Relaxed structures from a DFT study of SiH3 adsorbed on Ru(0001) precovered with 2.5 acac per nm²

They can include metastable forms and reference structures, such as a clean host or a free molecule. Learned potentials proposed many of the starting structures, and made any amorphous part.

A slab (C20H31O8Ru100Si), relaxed in rev-vdW-DF2 with the first 50 atoms held:
160
Lattice="13.5531 0 0 -6.7765 11.7373 0 0 0 25" pbc="T T F"
Ru 0 1.565 6
Ru 2.711 1.565 6
Ru 5.421 1.565 6
Ru 8.132 1.565 6
Ru 10.842 1.565 6
Ru -1.355 3.912 6
Ru 1.355 3.912 6
Ru 4.066 3.912 6
Ru 6.777 3.912 6
Ru 9.487 3.912 6
Ru -2.711 6.26 6
Ru 0 6.26 6
Ru 2.711 6.26 6
Ru 5.421 6.26 6
Ru 8.132 6.26 6
Ru -4.066 8.607 6
Ru -1.355 8.607 6
Ru 1.355 8.607 6
Ru 4.066 8.607 6
Ru 6.776 8.607 6
Ru -5.421 10.955 6
Ru -2.711 10.955 6
Ru 0 10.955 6
Ru 2.711 10.955 6
Ru 5.421 10.955 6
Ru 1.355 0.782 8.138
Ru 4.066 0.782 8.138
Ru 6.777 0.782 8.138
Ru 9.487 0.782 8.138
Ru 12.198 0.782 8.138
Ru 0 3.13 8.138
Ru 2.711 3.13 8.138
Ru 5.421 3.13 8.138
Ru 8.132 3.13 8.138
Ru 10.843 3.13 8.138
Ru -1.355 5.477 8.138
Ru 1.355 5.477 8.138
Ru 4.066 5.477 8.138
Ru 6.777 5.477 8.138
Ru 9.487 5.477 8.138
Ru -2.711 7.825 8.138
Ru 0 7.825 8.138
Ru 2.711 7.825 8.138
Ru 5.421 7.825 8.138
Ru 8.132 7.825 8.138
Ru -4.066 10.172 8.138
Ru -1.355 10.172 8.138
Ru 1.355 10.172 8.138
Ru 4.066 10.172 8.138
Ru 6.777 10.172 8.138
Ru 2.712 1.575 10.247
Ru -2.723 6.25 10.25
Ru 4.074 8.606 10.248
Ru 0.001 1.572 10.273
Ru 5.428 1.566 10.287
Ru 8.116 1.559 10.282
Ru 10.833 1.57 10.255
Ru -1.35 3.895 10.282
Ru 1.354 3.901 10.274
Ru 4.071 3.922 10.294
Ru 6.773 3.907 10.275
Ru 9.486 3.906 10.285
Ru -0.004 6.253 10.266
Ru 2.712 6.26 10.285
Ru 5.409 6.259 10.279
Ru 8.133 6.254 10.273
Ru -4.08 8.608 10.251
Ru -1.345 8.606 10.255
Ru 1.359 8.609 10.276
Ru 6.778 8.584 10.267
Ru -2.71 10.949 10.265
Ru 2.698 10.949 10.271
Ru -5.43 10.957 10.254
Ru -0.002 10.953 10.324
Ru 5.413 10.951 10.274
Ru 1.379 0.769 12.326
Ru 4.04 0.782 12.337
Ru 9.495 0.762 12.3
Ru 2.706 3.104 12.312
Ru 10.843 3.095 12.305
Ru -1.373 5.485 12.339
Ru 1.32 5.454 12.321
Ru 6.751 5.492 12.31
Ru 9.473 5.48 12.347
Ru -2.709 7.82 12.3
Ru -0.025 7.818 12.297
Ru 5.431 7.806 12.308
Ru 4.057 10.148 12.306
Ru -4.021 10.184 12.318
Ru 6.79 0.772 12.414
Ru 12.145 0.764 12.393
Ru 5.427 3.141 12.359
Ru 8.146 3.128 12.351
Ru 4.061 5.522 12.385
Ru 2.698 7.837 12.395
Ru 8.125 7.803 12.422
Ru -1.432 10.132 12.358
Ru 1.358 10.139 12.388
Ru 6.747 10.11 12.367
Ru -0.001 3.098 12.508
H 11.993 0.623 14.1
O -2.949 9.807 14.075
H 6.592 9.995 14.077
Si -6.657 11.734 14.119
H 3.56 0.816 14.245
O 1.155 5.14 14.338
C -3.11 8.419 14.329
O 5.517 2.914 14.407
O 8.423 2.861 14.434
C 0.945 3.821 14.437
O -1.577 5.334 14.415
O 9.262 5.702 14.353
O 1.552 9.818 14.441
C 5.674 1.604 14.464
O 3.947 5.794 14.513
C 2.255 7.528 14.479
C -4.561 8.09 14.485
C 2.551 8.94 14.53
C 6.963 0.961 14.628
H 3.062 3.243 14.566
C 8.487 6.762 14.572
C -0.402 3.302 14.683
H 1.192 7.321 14.68
H 4.151 10.402 14.757
C 4.484 0.804 14.922
C 8.177 1.689 14.881
H 6.658 5.613 14.857
C -1.425 4.248 15.039
H 8.384 8.866 14.97
C 2.092 3.092 15.098
C 3.125 6.507 15.13
H -2.063 11.495 15.137
H 0.16 11.692 15.052
H 1.894 2.021 15.208
H -0.435 2.364 15.241
H -1.155 8.251 15.243
H 4.624 8.721 15.174
C 3.803 9.451 15.202
C 7.211 6.455 15.319
H 6.549 7.329 15.383
H 10.201 1.281 15.484
C -2.208 8.02 15.476
H 0.126 0.016 15.628
H -2.299 6.951 15.685
C 9.176 1.084 15.83
H 4.073 1.303 15.818
H 9.009 0.005 15.935
H 10.203 3.997 15.905
H 2.254 3.544 16.096
C -2.3 4.025 16.24
H 7.479 6.124 16.341
H 3.556 9.678 16.259
H -2.499 8.601 16.373
C 3.041 6.365 16.622
H 9.051 1.564 16.817
H 11.511 3.105 16.779
H -2.201 4.888 16.918
H 1.99 6.22 16.916
H 3.656 5.525 16.968
H 3.382 7.295 17.108

A slab (C20H31O8Ru100Si), relaxed in rev-vdW-DF2 with the first 50 atoms held:
160
Lattice="13.5531 0 0 -6.7765 11.7373 0 0 0 25" pbc="T T F"
Ru 0 1.565 6
Ru 2.711 1.565 6
Ru 5.421 1.565 6
Ru 8.132 1.565 6
Ru 10.842 1.565 6
Ru -1.355 3.912 6
Ru 1.355 3.912 6
Ru 4.066 3.912 6
Ru 6.777 3.912 6
Ru 9.487 3.912 6
Ru -2.711 6.26 6
Ru 0 6.26 6
Ru 2.711 6.26 6
Ru 5.421 6.26 6
Ru 8.132 6.26 6
Ru -4.066 8.607 6
Ru -1.355 8.607 6
Ru 1.355 8.607 6
Ru 4.066 8.607 6
Ru 6.776 8.607 6
Ru -5.421 10.955 6
Ru -2.711 10.955 6
Ru 0 10.955 6
Ru 2.711 10.955 6
Ru 5.421 10.955 6
Ru 1.355 0.782 8.138
Ru 4.066 0.782 8.138
Ru 6.777 0.782 8.138
Ru 9.487 0.782 8.138
Ru 12.198 0.782 8.138
Ru 0 3.13 8.138
Ru 2.711 3.13 8.138
Ru 5.421 3.13 8.138
Ru 8.132 3.13 8.138
Ru 10.843 3.13 8.138
Ru -1.355 5.477 8.138
Ru 1.355 5.477 8.138
Ru 4.066 5.477 8.138
Ru 6.777 5.477 8.138
Ru 9.487 5.477 8.138
Ru -2.711 7.825 8.138
Ru 0 7.825 8.138
Ru 2.711 7.825 8.138
Ru 5.421 7.825 8.138
Ru 8.132 7.825 8.138
Ru -4.066 10.172 8.138
Ru -1.355 10.172 8.138
Ru 1.355 10.172 8.138
Ru 4.066 10.172 8.138
Ru 6.777 10.172 8.138
Ru 2.722 1.568 10.246
Ru 0.008 1.578 10.272
Ru 5.428 1.567 10.28
Ru 8.129 1.56 10.28
Ru 10.837 1.574 10.252
Ru -1.344 3.9 10.283
Ru 1.358 3.902 10.273
Ru 4.075 3.912 10.273
Ru 6.779 3.899 10.288
Ru 9.494 3.916 10.281
Ru 0.004 6.246 10.272
Ru 8.135 6.245 10.276
Ru -2.714 6.254 10.281
Ru 2.709 6.264 10.284
Ru 5.413 6.256 10.274
Ru -4.072 8.605 10.285
Ru -1.354 8.61 10.277
Ru 1.359 8.603 10.271
Ru 4.061 8.608 10.277
Ru 6.777 8.587 10.254
Ru -2.712 10.938 10.284
Ru -5.403 10.95 10.253
Ru -0.003 10.957 10.278
Ru 2.709 10.953 10.268
Ru 5.41 10.957 10.269
Ru 4.052 0.746 12.338
Ru 1.371 0.775 12.313
Ru 9.512 0.774 12.303
Ru 2.722 3.104 12.309
Ru 8.168 3.111 12.346
Ru 10.846 3.107 12.306
Ru 1.364 5.449 12.328
Ru -1.353 5.466 12.338
Ru 4.076 5.483 12.306
Ru -2.681 7.835 12.338
Ru -0.005 7.821 12.326
Ru 5.406 7.794 12.293
Ru 6.751 10.133 12.311
Ru -1.357 10.163 12.299
Ru 1.358 10.169 12.336
Ru 6.787 0.755 12.405
Ru 12.163 0.791 12.372
Ru 5.407 3.124 12.362
Ru 6.732 5.471 12.355
Ru 9.495 5.466 12.351
Ru 2.74 7.804 12.42
Ru 8.095 7.803 12.374
Ru -4.065 10.162 12.4
Ru 4.059 10.171 12.361
Ru 0.023 3.109 12.522
H 6.586 10.078 14.029
Si 0.129 0.007 14.117
H 12.049 0.655 14.085
H 6.596 4.852 14.234
H -0.477 7.877 14.223
H 3.577 0.672 14.256
O 1.371 5.129 14.34
H -2.406 7.319 14.253
O 5.474 2.813 14.412
O 8.36 2.887 14.44
C 1.077 3.826 14.447
O 9.288 5.727 14.4
C 1.616 8.586 14.412
O 1.451 9.902 14.374
C 5.68 1.505 14.454
H 3.156 3.121 14.534
O -1.445 5.414 14.451
C 8.181 6.425 14.513
C -4.186 8.684 14.515
O -4.267 9.989 14.529
O 4.222 9.971 14.504
C 6.988 0.914 14.614
C 8.169 7.865 14.558
C 2.932 7.978 14.62
C -0.287 3.362 14.712
C 8.207 1.655 14.784
C 4.516 0.659 14.907
C 6.958 5.667 14.948
C 0.42 7.836 14.918
C -2.865 8.102 14.929
H 7.261 8.35 14.919
C -1.324 4.297 15.041
H 0.237 11.634 15.008
C 2.194 3.044 15.096
H 2.899 6.995 15.099
H -2.162 8.919 15.118
C 3.96 8.882 15.082
H -1.994 11.347 15.073
H 1.943 1.989 15.248
H 6.113 6.312 15.209
H 0.613 6.789 15.159
H 10.287 1.365 15.269
H -0.341 2.42 15.262
H 2.478 11.658 15.548
H 0.163 0.033 15.622
C 9.3 1.016 15.6
H 10.262 3.895 15.749
H 4.116 1.096 15.841
H 7.24 5.015 15.794
H -2.995 7.475 15.829
H 0.03 8.394 15.789
H 2.412 3.527 16.068
C -2.277 4.017 16.168
C 4.647 8.605 16.392
H 5.616 9.12 16.444
H 4.768 7.527 16.565
H 9.16 1.328 16.652
H 11.558 3.127 16.744
H -2.309 4.897 16.829
H 4.01 8.994 17.207

A slab (C20H31O8Ru100Si), relaxed in rev-vdW-DF2 with the first 50 atoms held:
160
Lattice="13.5531 0 0 -6.7765 11.7373 0 0 0 25" pbc="T T F"
Ru 0 1.565 6
Ru 2.711 1.565 6
Ru 5.421 1.565 6
Ru 8.132 1.565 6
Ru 10.842 1.565 6
Ru -1.355 3.912 6
Ru 1.355 3.912 6
Ru 4.066 3.912 6
Ru 6.777 3.912 6
Ru 9.487 3.912 6
Ru -2.711 6.26 6
Ru 0 6.26 6
Ru 2.711 6.26 6
Ru 5.421 6.26 6
Ru 8.132 6.26 6
Ru -4.066 8.607 6
Ru -1.355 8.607 6
Ru 1.355 8.607 6
Ru 4.066 8.607 6
Ru 6.776 8.607 6
Ru -5.421 10.955 6
Ru -2.711 10.955 6
Ru 0 10.955 6
Ru 2.711 10.955 6
Ru 5.421 10.955 6
Ru 1.355 0.782 8.138
Ru 4.066 0.782 8.138
Ru 6.777 0.782 8.138
Ru 9.487 0.782 8.138
Ru 12.198 0.782 8.138
Ru 0 3.13 8.138
Ru 2.711 3.13 8.138
Ru 5.421 3.13 8.138
Ru 8.132 3.13 8.138
Ru 10.843 3.13 8.138
Ru -1.355 5.477 8.138
Ru 1.355 5.477 8.138
Ru 4.066 5.477 8.138
Ru 6.777 5.477 8.138
Ru 9.487 5.477 8.138
Ru -2.711 7.825 8.138
Ru 0 7.825 8.138
Ru 2.711 7.825 8.138
Ru 5.421 7.825 8.138
Ru 8.132 7.825 8.138
Ru -4.066 10.172 8.138
Ru -1.355 10.172 8.138
Ru 1.355 10.172 8.138
Ru 4.066 10.172 8.138
Ru 6.777 10.172 8.138
Ru 2.721 1.566 10.247
Ru 0.009 1.577 10.274
Ru 5.428 1.566 10.281
Ru 8.128 1.561 10.28
Ru 10.837 1.574 10.252
Ru -1.344 3.899 10.282
Ru 1.357 3.901 10.274
Ru 4.076 3.912 10.273
Ru 6.779 3.899 10.287
Ru 9.494 3.916 10.281
Ru 0.007 6.246 10.276
Ru 8.133 6.245 10.271
Ru -2.714 6.258 10.269
Ru 2.709 6.263 10.283
Ru 5.414 6.255 10.274
Ru -4.068 8.6 10.278
Ru -1.358 8.608 10.27
Ru 1.359 8.604 10.272
Ru 4.063 8.608 10.276
Ru 6.778 8.589 10.255
Ru -5.402 10.949 10.257
Ru -2.711 10.939 10.286
Ru -0.001 10.957 10.278
Ru 2.71 10.954 10.269
Ru 5.412 10.956 10.272
Ru 4.05 0.747 12.34
Ru 1.371 0.774 12.317
Ru 9.51 0.775 12.303
Ru 2.722 3.103 12.308
Ru 8.167 3.115 12.346
Ru 10.847 3.109 12.306
Ru 1.366 5.446 12.329
Ru -1.359 5.483 12.338
Ru 4.078 5.482 12.307
Ru 9.503 5.478 12.346
Ru -2.683 7.834 12.312
Ru -0.025 7.82 12.338
Ru 5.41 7.791 12.295
Ru 6.754 10.13 12.316
Ru -1.364 10.151 12.302
Ru 1.357 10.17 12.336
Ru 6.789 0.757 12.405
Ru 12.162 0.791 12.373
Ru 5.41 3.126 12.363
Ru 6.734 5.474 12.351
Ru 2.741 7.803 12.408
Ru 8.111 7.801 12.375
Ru -4.045 10.14 12.416
Ru 4.059 10.168 12.363
Ru 0.023 3.111 12.527
H 6.575 10.08 14.035
Si 0.122 0.009 14.12
H 12.036 0.652 14.084
H 6.674 4.875 14.249
H -0.541 7.889 14.208
H 3.578 0.697 14.25
O 1.359 5.128 14.341
O 5.483 2.828 14.412
O 8.379 2.886 14.44
O -1.454 5.452 14.446
O 9.349 5.756 14.392
C 1.578 8.593 14.402
O 1.427 9.91 14.376
C 5.686 1.52 14.453
C 1.049 3.827 14.451
C 8.247 6.462 14.514
O -4.264 10.043 14.542
O 4.201 9.957 14.504
C 6.991 0.924 14.614
H 3.121 3.122 14.569
C 8.239 7.899 14.557
C 2.89 7.974 14.608
C -4.129 8.748 14.632
C -0.325 3.381 14.706
C 8.211 1.661 14.799
C 4.518 0.676 14.901
C 7.02 5.706 14.949
C 0.378 7.84 14.89
H 7.313 8.372 14.892
C -1.341 4.34 15.045
H 0.233 11.644 15.01
C 2.155 3.041 15.118
H 0.572 6.793 15.127
H 2.85 6.988 15.082
H -2.579 7.25 15.087
C 3.931 8.863 15.071
H -1.998 11.363 15.066
H 6.171 6.354 15.189
H -2.097 8.994 15.25
H 10.281 1.383 15.324
H 1.902 1.985 15.261
H -0.394 2.442 15.26
C -2.904 8.262 15.364
H 0.152 0.041 15.625
C 9.291 1.025 15.634
H 2.474 11.667 15.57
H 4.116 1.113 15.834
H 10.265 3.905 15.774
H 7.293 5.078 15.816
H -0.013 8.391 15.764
H 2.354 3.519 16.098
C -2.28 4.085 16.189
H -3.19 8.227 16.436
C 4.628 8.563 16.371
H 5.612 9.049 16.41
H 4.72 7.481 16.539
H 9.129 1.326 16.686
H 11.585 3.235 16.808
H -2.352 4.998 16.8
H 4.015 8.969 17.195

A slab (C20H31O8Ru100Si), relaxed in rev-vdW-DF2 with the first 50 atoms held:
160
Lattice="13.5531 0 0 -6.7765 11.7373 0 0 0 25" pbc="T T F"
Ru 0 1.565 6
Ru 2.711 1.565 6
Ru 5.421 1.565 6
Ru 8.132 1.565 6
Ru 10.842 1.565 6
Ru -1.355 3.912 6
Ru 1.355 3.912 6
Ru 4.066 3.912 6
Ru 6.777 3.912 6
Ru 9.487 3.912 6
Ru -2.711 6.26 6
Ru 0 6.26 6
Ru 2.711 6.26 6
Ru 5.421 6.26 6
Ru 8.132 6.26 6
Ru -4.066 8.607 6
Ru -1.355 8.607 6
Ru 1.355 8.607 6
Ru 4.066 8.607 6
Ru 6.776 8.607 6
Ru -5.421 10.955 6
Ru -2.711 10.955 6
Ru 0 10.955 6
Ru 2.711 10.955 6
Ru 5.421 10.955 6
Ru 1.355 0.782 8.138
Ru 4.066 0.782 8.138
Ru 6.777 0.782 8.138
Ru 9.487 0.782 8.138
Ru 12.198 0.782 8.138
Ru 0 3.13 8.138
Ru 2.711 3.13 8.138
Ru 5.421 3.13 8.138
Ru 8.132 3.13 8.138
Ru 10.843 3.13 8.138
Ru -1.355 5.477 8.138
Ru 1.355 5.477 8.138
Ru 4.066 5.477 8.138
Ru 6.777 5.477 8.138
Ru 9.487 5.477 8.138
Ru -2.711 7.825 8.138
Ru 0 7.825 8.138
Ru 2.711 7.825 8.138
Ru 5.421 7.825 8.138
Ru 8.132 7.825 8.138
Ru -4.066 10.172 8.138
Ru -1.355 10.172 8.138
Ru 1.355 10.172 8.138
Ru 4.066 10.172 8.138
Ru 6.777 10.172 8.138
Ru 2.713 1.575 10.247
Ru -2.723 6.25 10.25
Ru 4.075 8.606 10.248
Ru 0.001 1.572 10.274
Ru 5.428 1.566 10.287
Ru 8.116 1.559 10.282
Ru 10.833 1.57 10.255
Ru -1.349 3.895 10.282
Ru 1.354 3.901 10.275
Ru 4.072 3.922 10.295
Ru 6.773 3.907 10.275
Ru 9.486 3.906 10.284
Ru -0.003 6.253 10.266
Ru 2.712 6.26 10.285
Ru 5.41 6.259 10.279
Ru 8.133 6.254 10.273
Ru -4.08 8.608 10.251
Ru -1.345 8.606 10.255
Ru 1.359 8.609 10.276
Ru 6.779 8.584 10.267
Ru -2.71 10.949 10.265
Ru 2.698 10.95 10.271
Ru -5.43 10.957 10.254
Ru -0.002 10.953 10.324
Ru 5.413 10.951 10.274
Ru 1.379 0.768 12.326
Ru 4.042 0.781 12.336
Ru 9.495 0.763 12.299
Ru 2.708 3.104 12.314
Ru 10.843 3.095 12.304
Ru -1.372 5.484 12.339
Ru 1.321 5.455 12.32
Ru 6.752 5.492 12.31
Ru 9.474 5.48 12.347
Ru -2.709 7.82 12.301
Ru -0.025 7.818 12.297
Ru 5.431 7.806 12.308
Ru 4.058 10.149 12.307
Ru -4.02 10.184 12.319
Ru 6.79 0.773 12.414
Ru 12.146 0.764 12.393
Ru 5.429 3.14 12.359
Ru 8.147 3.128 12.352
Ru 4.062 5.523 12.384
Ru 2.698 7.838 12.394
Ru 8.126 7.803 12.422
Ru -1.432 10.131 12.358
Ru 1.358 10.139 12.387
Ru 6.748 10.11 12.367
Ru 0 3.098 12.506
H 11.995 0.627 14.1
O -2.951 9.804 14.076
H 6.593 9.995 14.078
Si -6.657 11.734 14.119
H 3.569 0.809 14.248
O 1.162 5.145 14.338
C -3.111 8.417 14.329
O 5.523 2.91 14.406
O 8.431 2.859 14.434
C 0.957 3.825 14.433
O -1.572 5.329 14.415
O 9.266 5.698 14.353
O 1.55 9.821 14.442
C 5.683 1.6 14.461
H 3.077 3.237 14.53
O 3.953 5.799 14.513
C 2.261 7.533 14.48
C -4.562 8.086 14.485
C 2.552 8.946 14.531
C 6.973 0.959 14.628
C 8.489 6.757 14.574
C -0.387 3.302 14.685
H 1.198 7.323 14.681
H 4.148 10.413 14.753
C 4.494 0.798 14.922
C 8.183 1.691 14.888
H 6.661 5.607 14.856
C -1.415 4.244 15.04
H 8.383 8.861 14.971
C 2.112 3.095 15.076
C 3.134 6.515 15.131
H -2.051 11.489 15.136
H 0.17 11.69 15.052
H 1.912 2.025 15.197
H -0.415 2.364 15.243
H -1.156 8.252 15.244
H 4.626 8.735 15.176
C 3.803 9.463 15.201
C 7.213 6.448 15.32
H 6.55 7.322 15.386
H 10.203 1.273 15.498
C -2.208 8.017 15.476
H 0.127 0.016 15.628
H -2.297 6.947 15.681
C 9.176 1.095 15.849
H 4.086 1.296 15.82
H 10.213 3.983 15.902
H 8.999 0.021 15.978
H 2.297 3.553 16.067
C -2.29 4.016 16.239
H 7.481 6.114 16.34
H 3.555 9.694 16.257
H -2.502 8.594 16.374
C 3.053 6.376 16.624
H 9.059 1.599 16.825
H 11.524 3.097 16.778
H -2.197 4.88 16.916
H 2.006 6.203 16.916
H 3.688 5.551 16.972
H 3.369 7.315 17.108
